Relaxed structures: I4/mmm ZrAl3(101) on R3m InGaZnO4(11-20)

3 cells of ZrAl3(101) on 2 of InGaZnO4(11-20), with [11-1] along [1-10-1]; the film is strained by −2.8% and −4.3% in the plane and +2.4% along its normal. The learned potential PET-MAD placed the film on the substrate, for up to three pairs of terminations. DFT then relaxed up to 6 Å on each side of the interface, with the rest of the substrate held and the rest of the film rigid, and the same atoms of each slab alone.

The interface (54 Al, 22 Ga, 22 In, 88 O, 22 Zn and 18 Zr atoms), relaxed in r2SCAN+rVV10:
226
Lattice="1.911 8.5737 0 -11.4659 0 0 0 0 43.2" pbc="T T F"
O -7.577 4.18 7.017
O -1.844 4.18 7.017
O -7.63 7.833 7.047
O -1.897 7.833 7.047
O -5.42 2.14 7.127
O 0.313 2.14 7.127
O -9.683 5.733 7.16
O -3.95 5.733 7.16
In -9.531 3.436 7.275
In -3.798 3.436 7.275
Ga -7.837 6.018 7.288
Ga -2.104 6.018 7.288
Zn -11.1 0.28 7.386
Zn -5.367 0.28 7.386
O -8.553 2 8.687
O -2.82 2 8.687
In -6.665 3.05 8.688
In -0.932 3.05 8.688
O -4.706 8.067 8.655
O 1.027 8.067 8.655
Zn -6.638 8.566 8.669
Zn -0.905 8.566 8.669
O -6.696 6.097 8.832
Ga -4.809 6.088 8.769
O -0.963 6.097 8.832
Ga 0.924 6.088 8.769
O -4.853 4.138 9.001
O 0.88 4.138 9.001
O -5.755 1.94 10.418
O -0.022 1.94 10.418
In -9.554 2.963 10.444
In -3.821 2.963 10.444
O -7.678 4.095 10.411
O -1.945 4.095 10.411
Ga -7.65 6.053 10.449
Ga -1.917 6.053 10.449
O -9.55 6.177 10.426
O -3.817 6.177 10.426
O -7.597 8.072 10.381
O -1.864 8.072 10.381
Zn -9.534 8.552 10.438
Zn -3.801 8.552 10.438
Zn -8.599 0.006 12.074
Zn -2.867 0.006 12.074
O -8.599 1.974 12.074
O -2.867 1.974 12.074
In -6.688 3.033 12.074
In -0.956 3.033 12.074
O -10.51 4.107 12.074
O -4.777 4.107 12.074
O -6.688 6.074 12.074
Ga -4.777 6.055 12.074
O -0.956 6.074 12.074
Ga 0.956 6.055 12.074
O -4.777 8.024 12.074
O 0.956 8.024 12.074
Zn -5.733 0.006 13.729
Zn 0 0.006 13.729
O -5.733 1.974 13.729
O 0 1.974 13.729
In -9.555 3.033 13.729
In -3.822 3.033 13.729
O -7.644 4.107 13.729
O -1.911 4.107 13.729
O -9.555 6.074 13.729
Ga -7.644 6.055 13.729
O -3.822 6.074 13.729
Ga -1.911 6.055 13.729
O -7.644 8.024 13.729
O -1.911 8.024 13.729
Zn -8.599 0.006 15.384
Zn -2.867 0.006 15.384
O -8.599 1.974 15.384
O -2.867 1.974 15.384
In -6.688 3.033 15.384
In -0.956 3.033 15.384
O -10.51 4.107 15.384
O -4.777 4.107 15.384
O -6.688 6.074 15.384
Ga -4.777 6.055 15.384
O -0.956 6.074 15.384
Ga 0.956 6.055 15.384
O -4.777 8.024 15.384
O 0.956 8.024 15.384
Zn -5.733 0.006 17.039
Zn 0 0.006 17.039
O -5.733 1.974 17.039
O 0 1.974 17.039
In -9.555 3.033 17.039
In -3.822 3.033 17.039
O -7.644 4.107 17.039
O -1.911 4.107 17.039
O -9.555 6.074 17.039
Ga -7.644 6.055 17.039
O -3.822 6.074 17.039
Ga -1.911 6.055 17.039
O -7.644 8.024 17.039
O -1.911 8.024 17.039
Zn -8.599 0.006 18.694
Zn -2.867 0.006 18.694
O -8.599 1.974 18.694
O -2.867 1.974 18.694
In -6.688 3.033 18.694
In -0.956 3.033 18.694
O -10.51 4.107 18.694
O -4.777 4.107 18.694
O -6.688 6.074 18.694
Ga -4.777 6.055 18.694
O -0.956 6.074 18.694
Ga 0.956 6.055 18.694
O -4.777 8.024 18.694
O 0.956 8.024 18.694
O 0.036 1.9 20.246
O -7.768 7.987 20.196
Zn -5.625 0.097 20.266
In -3.841 3.056 20.349
O -7.689 4.125 20.318
Ga -7.71 6.04 20.278
O -3.713 6.077 20.274
O -5.734 2.056 20.405
In -9.56 3.031 20.409
O -1.88 4.082 20.39
O -9.645 6.047 20.422
Ga -1.849 6.053 20.407
O -1.842 8.026 20.405
Zn 1.823 8.505 20.401
Zn -6.477 8.531 21.519
O -6.349 6.202 21.586
In -1.029 2.775 21.841
O -8.389 1.908 21.895
O -2.927 1.89 22.043
Ga -4.499 6.114 21.97
O -4.574 8.093 21.98
In -6.702 3.318 22.065
O 0.783 4.068 22.052
O -4.601 4.17 22.057
Ga 0.785 6.001 22.067
O 0.817 7.947 22.051
Zn -1.161 8.414 22.239
O -1.162 6.125 22.256
O -8.018 4.764 23.119
O -7.818 8.069 23.051
O 0.289 1.869 23.228
Ga -7.04 6.365 23.324
Zn -6.141 0.489 23.635
Zn -0.227 0.055 23.666
In -3.724 2.94 23.742
O -5.853 2.369 23.756
O -3.79 6.092 23.798
In -9.002 1.41 23.902
Al 0.595 3.543 23.86
O -1.224 3.801 23.97
O 1.115 5.695 23.974
O -2.228 8.441 24.038
Ga -1.573 5.635 24.284
Al -8.807 4.833 24.719
Al -5.125 5.333 24.901
Al -3.324 7.323 25.167
Al 0.715 6.943 25.325
Al -3.192 0.411 25.585
Al -7.104 7.032 25.692
Al -7.186 0.381 26.025
Al -11.03 0.386 26.134
Zr -5.336 2.645 26.096
Zr -1.427 2.668 26.152
Zr -9.137 2.599 26.436
Al -7.134 4.519 26.887
Al -3.368 4.499 26.86
Al 0.507 4.522 26.859
Zr -1.424 6.417 27.138
Zr -9.047 6.407 27.461
Zr -5.195 6.451 27.492
Al -5.148 0.028 27.747
Al -1.492 0 27.839
Al -9.064 0.008 27.978
Al -3.338 2.052 28.206
Al -7.116 2.018 28.299
Al 0.431 2.057 28.353
Al -5.223 4.042 28.813
Al -1.444 4.069 28.777
Al -9.068 4.044 28.861
Al -3.273 6.122 29.33
Al 0.442 6.115 29.324
Al -7.144 6.113 29.394
Al -5.191 8.155 29.848
Al -1.426 8.157 29.815
Al -9.107 8.148 29.852
Zr -9.059 1.708 30.37
Zr -5.217 1.712 30.352
Zr -1.44 1.716 30.364
Al -7.152 3.626 30.848
Al -3.33 3.626 30.848
Al 0.492 3.626 30.848
Zr -9.063 5.547 31.291
Zr -5.241 5.547 31.291
Zr -1.419 5.547 31.291
Al -7.15 7.703 31.813
Al -3.328 7.703 31.813
Al 0.494 7.703 31.813
Al -10.973 1.157 32.361
Al -7.151 1.157 32.361
Al -3.329 1.157 32.361
Al -9.06 3.162 32.869
Al -5.238 3.162 32.869
Al -1.416 3.162 32.869
Al -7.151 5.173 33.284
Al -3.329 5.173 33.284
Al 0.493 5.173 33.284
Al -9.061 7.236 33.698
Al -5.239 7.236 33.698
Al -1.417 7.236 33.698
Zr -9.062 0.782 34.36
Zr -5.24 0.782 34.36
Zr -1.418 0.782 34.36
Al -7.151 2.73 34.943
Al -3.328 2.73 34.943
Al 0.493 2.73 34.943
Zr -9.06 4.696 35.245
Zr -5.238 4.696 35.245
Zr -1.416 4.696 35.245
Al -7.15 6.66 35.625
Al -3.328 6.66 35.625
Al 0.494 6.66 35.625
Al -9.061 8.239 36.201
Al -5.239 8.239 36.201
Al -1.417 8.239 36.201

The strained slab of I4/mmm ZrAl3(101) alone (54 Al and 18 Zr atoms), relaxed in r2SCAN+rVV10:
72
Lattice="1.911 8.5737 0 -11.4659 0 0 0 0 25.6" pbc="T T F"
Al -9.073 5.18 7.082
Al -5.247 5.18 7.082
Al -1.427 5.179 7.083
Al -7.143 7.125 7.676
Al -3.321 7.126 7.677
Al 0.5 7.125 7.677
Al -10.967 0.415 8.236
Al -7.144 0.416 8.236
Al -3.322 0.416 8.236
Zr -9.049 2.6 8.568
Zr -5.227 2.6 8.568
Zr -1.405 2.6 8.569
Al -7.147 4.553 9.042
Al -3.325 4.553 9.044
Al 0.497 4.553 9.044
Zr -9.059 6.459 9.744
Zr -5.237 6.459 9.744
Zr -1.415 6.459 9.744
Al -9.057 0.002 10.175
Al -5.235 0.002 10.175
Al -1.413 0.002 10.175
Al -10.964 2.015 10.599
Al -7.142 2.016 10.598
Al -3.32 2.016 10.599
Al -9.056 4.056 11.101
Al -5.235 4.056 11.101
Al -1.413 4.056 11.101
Al -7.144 6.108 11.677
Al -3.322 6.108 11.677
Al 0.5 6.108 11.677
Al -9.061 8.167 12.158
Al -5.239 8.167 12.158
Al -1.418 8.167 12.158
Zr -9.056 1.732 12.694
Zr -5.234 1.732 12.694
Zr -1.412 1.732 12.694
Al -7.144 3.634 13.168
Al -3.322 3.634 13.168
Al 0.5 3.634 13.168
Zr -9.056 5.554 13.611
Zr -5.234 5.554 13.611
Zr -1.412 5.554 13.611
Al -7.143 7.711 14.133
Al -3.321 7.711 14.133
Al 0.501 7.711 14.133
Al -10.966 1.165 14.681
Al -7.144 1.165 14.681
Al -3.322 1.165 14.681
Al -9.053 3.17 15.189
Al -5.231 3.17 15.189
Al -1.409 3.17 15.189
Al -7.143 5.18 15.604
Al -3.321 5.18 15.604
Al 0.501 5.18 15.604
Al -9.054 7.244 16.018
Al -5.232 7.244 16.018
Al -1.41 7.244 16.018
Zr -9.054 0.789 16.68
Zr -5.232 0.789 16.68
Zr -1.41 0.789 16.68
Al -7.143 2.737 17.263
Al -3.321 2.737 17.263
Al 0.501 2.737 17.263
Zr -9.053 4.704 17.565
Zr -5.231 4.704 17.565
Zr -1.409 4.704 17.565
Al -7.142 6.668 17.945
Al -3.32 6.668 17.945
Al 0.502 6.668 17.945
Al -9.054 8.246 18.521
Al -5.232 8.246 18.521
Al -1.41 8.246 18.521

The interface (54 Al, 22 Ga, 22 In, 88 O, 22 Zn and 18 Zr atoms), relaxed in r2SCAN+rVV10:
226
Lattice="1.911 8.5737 0 -11.4659 0 0 0 0 43.2" pbc="T T F"
O -7.577 4.18 6.862
O -1.844 4.18 6.862
O -7.63 7.833 6.892
O -1.897 7.833 6.892
O -5.42 2.14 6.973
O 0.313 2.14 6.973
O -9.683 5.733 7.005
O -3.95 5.733 7.005
In -9.531 3.436 7.12
In -3.798 3.436 7.12
Ga -7.837 6.018 7.134
Ga -2.104 6.018 7.134
Zn -11.1 0.28 7.231
Zn -5.367 0.28 7.231
O -8.553 2 8.533
O -2.82 2 8.533
In -6.665 3.05 8.534
In -0.932 3.05 8.534
O -4.706 8.067 8.501
O 1.027 8.067 8.501
Zn -6.638 8.566 8.515
Zn -0.905 8.566 8.515
Ga -4.809 6.088 8.614
Ga 0.924 6.088 8.614
O -6.696 6.097 8.678
O -0.963 6.097 8.678
O -4.853 4.138 8.847
O 0.88 4.138 8.847
O -7.597 8.072 10.227
O -1.864 8.072 10.227
O -5.755 1.94 10.263
O -0.022 1.94 10.263
In -9.554 2.963 10.29
In -3.821 2.963 10.29
O -7.678 4.095 10.257
O -1.945 4.095 10.257
Ga -7.65 6.053 10.294
Ga -1.917 6.053 10.294
O -9.55 6.177 10.272
O -3.817 6.177 10.272
Zn -9.534 8.552 10.283
Zn -3.801 8.552 10.283
Zn -8.599 0.006 11.919
Zn -2.867 0.006 11.919
O -8.599 1.974 11.919
O -2.867 1.974 11.919
In -6.688 3.033 11.919
In -0.956 3.033 11.919
O -10.51 4.107 11.919
O -4.777 4.107 11.919
O -6.688 6.074 11.919
Ga -4.777 6.055 11.919
O -0.956 6.074 11.919
Ga 0.956 6.055 11.919
O -4.777 8.024 11.919
O 0.956 8.024 11.919
Zn -5.733 0.006 13.574
Zn 0 0.006 13.574
O -5.733 1.974 13.574
O 0 1.974 13.574
In -9.555 3.033 13.574
In -3.822 3.033 13.574
O -7.644 4.107 13.574
O -1.911 4.107 13.574
O -9.555 6.074 13.574
Ga -7.644 6.055 13.574
O -3.822 6.074 13.574
Ga -1.911 6.055 13.574
O -7.644 8.024 13.574
O -1.911 8.024 13.574
Zn -8.599 0.006 15.229
Zn -2.867 0.006 15.229
O -8.599 1.974 15.229
O -2.867 1.974 15.229
In -6.688 3.033 15.229
In -0.956 3.033 15.229
O -10.51 4.107 15.229
O -4.777 4.107 15.229
O -6.688 6.074 15.229
Ga -4.777 6.055 15.229
O -0.956 6.074 15.229
Ga 0.956 6.055 15.229
O -4.777 8.024 15.229
O 0.956 8.024 15.229
Zn -5.733 0.006 16.884
Zn 0 0.006 16.884
O -5.733 1.974 16.884
O 0 1.974 16.884
In -9.555 3.033 16.884
In -3.822 3.033 16.884
O -7.644 4.107 16.884
O -1.911 4.107 16.884
O -9.555 6.074 16.884
Ga -7.644 6.055 16.884
O -3.822 6.074 16.884
Ga -1.911 6.055 16.884
O -7.644 8.024 16.884
O -1.911 8.024 16.884
Zn -8.599 0.006 18.539
Zn -2.867 0.006 18.539
O -8.599 1.974 18.539
O -2.867 1.974 18.539
In -6.688 3.033 18.539
In -0.956 3.033 18.539
O -10.51 4.107 18.539
O -4.777 4.107 18.539
O -6.688 6.074 18.539
Ga -4.777 6.055 18.539
O -0.956 6.074 18.539
Ga 0.956 6.055 18.539
O -4.777 8.024 18.539
O 0.956 8.024 18.539
Zn -11.412 0.104 20.02
Zn -5.694 0.029 20.145
O -3.787 6.005 20.126
O -5.707 1.978 20.184
O 0.043 2.035 20.244
In -3.815 3.043 20.203
In -9.516 3.118 20.219
O -7.581 4.077 20.219
O -1.889 4.117 20.195
O -9.517 5.98 20.166
Ga -7.609 6.025 20.222
Ga -1.899 6.074 20.215
O -7.659 8.029 20.248
O -1.9 8.026 20.231
O 0.914 8.062 21.549
O -4.929 7.983 21.606
Zn -8.583 0.179 21.809
O -2.849 1.979 21.826
In -0.981 3.071 21.819
O -6.645 6.012 21.839
Ga -4.712 5.981 21.762
Ga 0.95 6.055 21.783
Zn -2.887 0.015 21.905
O -8.63 2.1 21.911
In -6.64 2.922 21.893
O -10.504 4.113 21.93
O -4.733 4.053 21.947
O -0.915 6.085 21.852
Zn -9.169 8.292 22.787
O -3.349 6.381 23.027
O -5.726 1.615 23.389
O -9.638 6.414 23.405
Zn -4.351 8.074 23.42
In -3.902 2.914 23.632
O -1.751 3.81 23.604
Ga -1.696 5.655 23.565
In -9.415 3.406 23.704
O -7.311 3.904 23.678
Ga -6.934 5.71 23.725
O -9.507 0.16 23.808
O -1.348 8.526 23.895
O -0.588 0.627 24.312
Al -2.258 0.995 24.971
Al -10.434 1.148 25.075
Al -6.293 1.22 25.082
Zr 1.346 7.15 25.283
Zr -2.427 7.559 25.436
Zr -6.425 7.63 25.464
Al -4.448 5.596 25.819
Al -0.631 5.501 26.047
Zr -2.53 3.558 26.22
Al -8.251 5.528 26.21
Zr -6.339 3.666 26.348
Zr -10.198 3.566 26.544
Al -8.232 1.526 27.02
Al -4.434 1.484 27.009
Al -0.659 1.55 27.178
Al -4.433 8.021 27.436
Al -0.555 8.03 27.411
Al -8.345 8.064 27.43
Al -6.297 5.981 27.917
Al -2.564 5.962 27.886
Al 1.274 5.967 27.971
Al -4.426 3.948 28.38
Al -8.234 3.915 28.466
Al -0.675 3.943 28.461
Al -6.322 1.94 28.938
Al -10.16 1.935 28.994
Al -2.576 1.933 28.981
Zr -2.524 8.338 29.466
Zr 1.275 8.345 29.511
Zr -6.357 8.35 29.46
Al -8.255 6.41 29.92
Al -4.442 6.437 29.936
Al -0.634 6.408 29.933
Zr -10.172 4.506 30.422
Zr -6.335 4.51 30.41
Zr -2.551 4.515 30.412
Al -8.264 2.367 30.958
Al -4.442 2.367 30.958
Al -0.62 2.367 30.958
Al -10.175 0.365 31.43
Al -6.353 0.365 31.43
Al -2.531 0.365 31.43
Al -6.357 6.864 31.962
Al -2.535 6.864 31.962
Al 1.287 6.864 31.962
Al -8.265 4.812 32.478
Al -4.443 4.812 32.478
Al -0.621 4.812 32.478
Al -10.176 2.819 32.932
Al -6.354 2.819 32.932
Al -2.532 2.819 32.932
Zr -8.266 0.68 33.402
Zr -4.444 0.68 33.402
Zr -0.622 0.68 33.402
Al -8.267 7.359 33.98
Al -4.445 7.359 33.98
Al -0.623 7.359 33.98
Zr -10.177 5.402 34.461
Zr -6.355 5.402 34.461
Zr -2.533 5.402 34.461
Al -8.266 3.227 34.868
Al -4.444 3.227 34.868
Al -0.622 3.227 34.868
Al -10.177 1.299 35.467
Al -6.355 1.299 35.467
Al -2.533 1.299 35.467
Al -6.356 7.958 36.047
Al -2.534 7.958 36.047
Al 1.288 7.958 36.047
Al -8.266 6.121 36.447
Al -4.444 6.121 36.447
Al -0.622 6.121 36.447

The strained slab of I4/mmm ZrAl3(101) alone (54 Al and 18 Zr atoms), relaxed in r2SCAN+rVV10:
72
Lattice="1.911 8.5737 0 -11.4659 0 0 0 0 25.6" pbc="T T F"
Al -10.268 1.008 7.141
Al -6.446 1.008 7.141
Al -2.623 1.008 7.141
Zr -6.437 7.491 7.466
Zr -2.614 7.491 7.466
Zr 1.207 7.491 7.466
Al -8.344 5.527 7.855
Al -4.522 5.528 7.854
Al -0.7 5.527 7.855
Zr -10.255 3.589 8.387
Zr -6.433 3.589 8.386
Zr -2.611 3.589 8.386
Al -8.351 1.438 8.99
Al -4.528 1.438 8.99
Al -0.707 1.438 8.99
Al -8.35 7.987 9.434
Al -4.528 7.987 9.434
Al -0.706 7.987 9.434
Al -6.435 5.937 9.877
Al -2.613 5.937 9.877
Al 1.209 5.937 9.877
Al -8.342 3.889 10.398
Al -4.521 3.889 10.398
Al -0.699 3.889 10.398
Al -10.253 1.876 10.925
Al -6.431 1.876 10.925
Al -2.609 1.876 10.925
Zr -6.436 8.292 11.476
Zr -2.614 8.292 11.476
Zr 1.208 8.292 11.476
Al -8.343 6.372 11.923
Al -4.521 6.372 11.923
Al -0.699 6.372 11.923
Zr -10.253 4.462 12.368
Zr -6.431 4.462 12.368
Zr -2.609 4.462 12.368
Al -8.341 2.317 12.934
Al -4.519 2.317 12.934
Al -0.697 2.317 12.934
Al -10.252 0.315 13.406
Al -6.43 0.315 13.406
Al -2.608 0.315 13.406
Al -6.434 6.814 13.938
Al -2.612 6.814 13.938
Al 1.21 6.814 13.938
Al -8.342 4.763 14.454
Al -4.52 4.763 14.454
Al -0.698 4.763 14.454
Al -10.253 2.769 14.908
Al -6.431 2.769 14.908
Al -2.609 2.769 14.908
Zr -8.343 0.63 15.378
Zr -4.521 0.63 15.378
Zr -0.699 0.63 15.378
Al -8.343 7.309 15.956
Al -4.521 7.309 15.956
Al -0.699 7.309 15.956
Zr -10.254 5.353 16.436
Zr -6.432 5.353 16.436
Zr -2.61 5.353 16.436
Al -8.342 3.177 16.844
Al -4.521 3.177 16.844
Al -0.698 3.177 16.844
Al -10.254 1.249 17.443
Al -6.432 1.249 17.443
Al -2.61 1.249 17.443
Al -6.433 7.908 18.022
Al -2.611 7.908 18.022
Al 1.211 7.908 18.022
Al -8.343 6.071 18.423
Al -4.521 6.071 18.423
Al -0.699 6.071 18.423

The interface (54 Al, 22 Ga, 22 In, 88 O, 22 Zn and 18 Zr atoms), relaxed in r2SCAN+rVV10:
226
Lattice="1.911 8.5737 0 -11.4659 0 0 0 0 43.2" pbc="T T F"
O -7.577 4.18 6.882
O -1.844 4.18 6.882
O -7.63 7.833 6.912
O -1.897 7.833 6.912
O -5.42 2.14 6.992
O 0.313 2.14 6.992
O -9.683 5.733 7.025
O -3.95 5.733 7.025
In -9.531 3.436 7.14
In -3.798 3.436 7.14
Ga -7.837 6.018 7.153
Ga -2.104 6.018 7.153
Zn -11.1 0.28 7.251
Zn -5.367 0.28 7.251
O -4.706 8.067 8.52
O 1.027 8.067 8.52
Zn -6.638 8.566 8.534
Zn -0.905 8.566 8.534
O -8.553 2 8.552
O -2.82 2 8.552
In -6.665 3.05 8.553
In -0.932 3.05 8.553
Ga -4.809 6.088 8.634
Ga 0.924 6.088 8.634
O -6.696 6.097 8.697
O -0.963 6.097 8.697
O -4.853 4.138 8.866
O 0.88 4.138 8.866
O -7.597 8.072 10.246
O -1.864 8.072 10.246
O -5.755 1.94 10.283
O -0.022 1.94 10.283
In -9.554 2.963 10.309
In -3.821 2.963 10.309
O -7.678 4.095 10.276
O -1.945 4.095 10.276
Ga -7.65 6.053 10.314
Ga -1.917 6.053 10.314
O -9.55 6.177 10.291
O -3.817 6.177 10.291
Zn -9.534 8.552 10.303
Zn -3.801 8.552 10.303
Zn -8.599 0.006 11.939
Zn -2.867 0.006 11.939
O -8.599 1.974 11.939
O -2.867 1.974 11.939
In -6.688 3.033 11.939
In -0.956 3.033 11.939
O -10.51 4.107 11.939
O -4.777 4.107 11.939
O -6.688 6.074 11.939
Ga -4.777 6.055 11.939
O -0.956 6.074 11.939
Ga 0.956 6.055 11.939
O -4.777 8.024 11.939
O 0.956 8.024 11.939
Zn -5.733 0.006 13.594
Zn 0 0.006 13.594
O -5.733 1.974 13.594
O 0 1.974 13.594
In -9.555 3.033 13.594
In -3.822 3.033 13.594
O -7.644 4.107 13.594
O -1.911 4.107 13.594
O -9.555 6.074 13.594
Ga -7.644 6.055 13.594
O -3.822 6.074 13.594
Ga -1.911 6.055 13.594
O -7.644 8.024 13.594
O -1.911 8.024 13.594
Zn -8.599 0.006 15.249
Zn -2.867 0.006 15.249
O -8.599 1.974 15.249
O -2.867 1.974 15.249
In -6.688 3.033 15.249
In -0.956 3.033 15.249
O -10.51 4.107 15.249
O -4.777 4.107 15.249
O -6.688 6.074 15.249
Ga -4.777 6.055 15.249
O -0.956 6.074 15.249
Ga 0.956 6.055 15.249
O -4.777 8.024 15.249
O 0.956 8.024 15.249
Zn -5.733 0.006 16.904
Zn 0 0.006 16.904
O -5.733 1.974 16.904
O 0 1.974 16.904
In -9.555 3.033 16.904
In -3.822 3.033 16.904
O -7.644 4.107 16.904
O -1.911 4.107 16.904
O -9.555 6.074 16.904
Ga -7.644 6.055 16.904
O -3.822 6.074 16.904
Ga -1.911 6.055 16.904
O -7.644 8.024 16.904
O -1.911 8.024 16.904
Zn -8.599 0.006 18.559
Zn -2.867 0.006 18.559
O -8.599 1.974 18.559
O -2.867 1.974 18.559
In -6.688 3.033 18.559
In -0.956 3.033 18.559
O -10.51 4.107 18.559
O -4.777 4.107 18.559
O -6.688 6.074 18.559
Ga -4.777 6.055 18.559
O -0.956 6.074 18.559
Ga 0.956 6.055 18.559
O -4.777 8.024 18.559
O 0.956 8.024 18.559
Zn -11.378 0.039 20.171
Zn -5.775 0.033 20.183
O -5.719 1.983 20.215
O 0.034 1.993 20.212
In -9.521 3.081 20.161
In -3.826 3.087 20.182
O -1.901 4.124 20.21
O -3.845 5.936 20.209
O -9.481 6.043 20.154
O -1.985 8.027 20.175
O -7.556 4.099 20.3
Ga -7.581 6.041 20.299
Ga -1.907 6.062 20.253
O -7.581 8 20.255
Zn -0.766 8.478 21.64
O -2.761 1.918 21.665
O -4.849 7.914 21.732
O -8.54 1.999 21.799
In -0.973 3.121 21.831
O -10.522 4.071 21.8
Ga 1.024 6.066 21.768
O -0.808 6.233 21.761
Zn -8.566 0.024 21.896
Ga -4.812 5.95 21.863
O 1.141 8.075 21.876
In -6.624 2.915 21.953
O -4.755 3.951 22.03
O -6.738 6.028 22.093
O -3.517 6.195 23.183
Zn -3.418 8.088 23.164
O -5.748 1.352 23.348
O -9.375 5.951 23.304
In -3.759 2.434 23.415
In -9.614 2.906 23.364
O -7.777 8.479 23.573
O -1.382 8.535 23.572
Zn -0.309 0.083 23.676
O -0.141 2.116 23.676
O -1.894 3.976 23.673
Ga -7.639 6.591 23.855
O -6.815 3.402 24.223
Ga -0.689 6.998 24.382
Al -2.784 5.302 24.498
Al -9.945 5.258 24.871
Al -0.794 3.263 24.988
Al -6.03 4.833 25.019
Zr -6.176 1.346 25.402
Al -8.159 3.312 25.543
Zr -9.822 0.849 25.674
Zr -2.55 0.889 25.797
Al -4.108 3.203 25.901
Al 1.459 7.681 26.224
Al -5.898 7.706 26.271
Al -2.588 7.682 26.381
Zr -0.524 5.755 26.677
Zr -7.985 5.84 26.779
Zr -4.252 5.66 26.971
Al -10.089 3.57 27.309
Al -2.205 3.552 27.434
Al -6.202 3.595 27.496
Al -0.42 1.49 27.675
Al -8.034 1.561 27.762
Al -4.337 1.448 27.871
Al -8.02 8.127 28.275
Al -0.46 8.078 28.281
Al -4.29 8.098 28.376
Al -9.998 6.05 28.777
Al -2.33 6.051 28.85
Al -6.166 6.048 28.877
Al -8.132 4.036 29.308
Al -4.222 3.994 29.344
Al -0.403 4.028 29.34
Zr -9.995 1.883 29.814
Zr -2.316 1.86 29.831
Zr -6.186 1.893 29.888
Al -2.344 8.534 30.348
Al 1.488 8.522 30.305
Al -6.175 8.541 30.359
Zr -8.076 6.615 30.803
Zr -4.254 6.615 30.803
Zr -0.432 6.615 30.803
Al -9.988 4.481 31.314
Al -6.166 4.481 31.314
Al -2.344 4.481 31.314
Al -8.076 2.453 31.799
Al -4.254 2.453 31.799
Al -0.432 2.453 31.799
Al -9.99 0.391 32.365
Al -6.168 0.391 32.365
Al -2.346 0.391 32.365
Al -6.166 6.926 32.881
Al -2.344 6.926 32.881
Al 1.478 6.926 32.881
Al -8.077 4.931 33.293
Al -4.255 4.931 33.293
Al -0.433 4.931 33.293
Zr -9.988 2.808 33.728
Zr -6.166 2.808 33.728
Zr -2.344 2.808 33.728
Al -8.078 0.897 34.426
Al -4.255 0.897 34.426
Al -0.434 0.897 34.426
Zr -8.079 7.507 34.904
Zr -4.257 7.507 34.904
Zr -0.435 7.507 34.904
Al -9.99 5.335 35.236
Al -6.168 5.335 35.236
Al -2.346 5.335 35.236
Al -8.078 3.439 35.799
Al -4.256 3.439 35.799
Al -0.434 3.439 35.799
Al -9.987 1.487 36.414
Al -6.165 1.487 36.414
Al -2.343 1.487 36.414

The strained slab of I4/mmm ZrAl3(101) alone (54 Al and 18 Zr atoms), relaxed in r2SCAN+rVV10:
72
Lattice="1.911 8.5737 0 -11.4659 0 0 0 0 25.6" pbc="T T F"
Al -9.976 4.659 7.113
Al -6.154 4.657 7.113
Al -2.332 4.659 7.113
Al -8.068 2.991 7.528
Al -4.244 2.991 7.528
Al -0.423 2.991 7.528
Zr -9.98 0.969 7.969
Zr -6.158 0.969 7.969
Zr -2.336 0.969 7.969
Al -6.154 7.566 8.28
Al -2.332 7.566 8.28
Al 1.49 7.566 8.279
Zr -8.062 5.647 8.948
Zr -4.241 5.647 8.948
Zr -0.418 5.647 8.948
Al -9.977 3.507 9.542
Al -6.155 3.507 9.542
Al -2.333 3.507 9.542
Al -8.07 1.463 9.94
Al -4.248 1.463 9.94
Al -0.426 1.463 9.94
Al -8.069 8.023 10.39
Al -4.247 8.023 10.39
Al -0.425 8.023 10.39
Al -9.976 5.995 10.934
Al -6.154 5.995 10.934
Al -2.332 5.995 10.934
Al -8.064 3.971 11.441
Al -4.242 3.971 11.441
Al -0.42 3.971 11.441
Zr -9.982 1.811 11.961
Zr -6.16 1.811 11.961
Zr -2.338 1.811 11.961
Al -6.157 8.468 12.438
Al -2.335 8.468 12.438
Al 1.487 8.468 12.438
Zr -8.068 6.559 12.909
Zr -4.246 6.559 12.909
Zr -0.424 6.559 12.909
Al -9.981 4.425 13.42
Al -6.159 4.425 13.42
Al -2.337 4.425 13.42
Al -8.069 2.396 13.904
Al -4.247 2.396 13.904
Al -0.424 2.396 13.904
Al -9.982 0.334 14.47
Al -6.16 0.334 14.47
Al -2.338 0.334 14.47
Al -6.159 6.87 14.987
Al -2.337 6.87 14.987
Al 1.485 6.87 14.987
Al -8.07 4.875 15.399
Al -4.248 4.875 15.399
Al -0.426 4.875 15.399
Zr -9.981 2.751 15.833
Zr -6.159 2.751 15.833
Zr -2.337 2.751 15.833
Al -8.07 0.841 16.532
Al -4.248 0.841 16.532
Al -0.426 0.841 16.532
Zr -8.072 7.451 17.01
Zr -4.25 7.451 17.01
Zr -0.427 7.451 17.01
Al -9.982 5.279 17.342
Al -6.16 5.279 17.342
Al -2.338 5.279 17.342
Al -8.071 3.383 17.905
Al -4.249 3.383 17.905
Al -0.427 3.383 17.905
Al -9.979 1.431 18.52
Al -6.157 1.431 18.52
Al -2.336 1.431 18.52
